Relaxed surfaces of ZnBeTe2 (I-42d)

Miller indices refer to the conventional cell with roughly a = 5.9 Å, c = 11.7 Å. A slab's termination, or an adsorbate's site, needn't be the most stable one. Unless it was free, the lattice is the bulk crystal's, which may come from another functional.

A (110) slab with H2O added as an adsorbate (Be6H2OTe12Zn6), relaxed in r2SCAN+rVV10 with the first 12 atoms held:
27
Lattice="7.1473 0 0 -2.3221 6.7596 0 0 0 24.8574" pbc="T T F"
Te 2.509 6.004 5.685
Te -0.11 2.473 5.922
Be 6.86 0.166 6.491
Zn 2.145 3.588 6.485
Zn 1.362 6.689 7.949
Be -1.09 3.331 7.994
Te -1.121 5.791 7.959
Te 3.742 2.549 8.222
Te 0.148 2.587 10.01
Be 2.485 3.325 10.187
Te 2.439 5.78 10.199
Zn -2.249 6.721 10.167
Te 3.601 2.397 12.154
Zn -1.1 3.35 12.176
Be 1.329 6.701 12.18
Te -1.009 5.966 12.349
Te 2.587 5.928 14.16
Te 0.015 2.427 14.357
Zn 2.514 3.291 14.393
Be -2.231 6.721 14.362
Zn 3.313 0.232 15.89
Be -1.143 3.395 16.325
Te -1.253 5.875 16.455
Te 3.668 2.644 16.68
H 0.757 3.069 17.522
H -0.158 1.827 17.605
O -0.18 2.801 17.582

A (110) slab with H2O added as an adsorbate (Be6H2OTe12Zn6), relaxed in r2SCAN+rVV10 with the first 12 atoms held:
27
Lattice="7.1473 0 0 -2.3221 6.7596 0 0 0 24.8574" pbc="T T F"
Te 2.509 6.004 5.685
Te -0.11 2.473 5.922
Be 6.86 0.166 6.491
Zn 2.145 3.588 6.485
Zn 1.362 6.689 7.949
Be -1.09 3.331 7.994
Te -1.121 5.791 7.959
Te 3.742 2.549 8.222
Te 0.148 2.587 10.01
Be 2.485 3.325 10.187
Te 2.439 5.78 10.199
Zn -2.249 6.721 10.167
Te 3.603 2.396 12.151
Zn -1.087 3.34 12.194
Be 1.323 6.705 12.169
Te -1.009 5.965 12.345
Te 2.568 5.934 14.124
Be -2.254 6.702 14.345
Te 0.041 2.409 14.411
Zn 2.531 3.31 14.387
Be 5.688 3.537 15.88
Zn 3.498 0.012 16.169
Te -1.263 5.844 16.425
Te 3.669 2.58 16.651
H 2.388 4.894 17.587
H 3.273 6.141 17.615
O 2.342 5.863 17.683
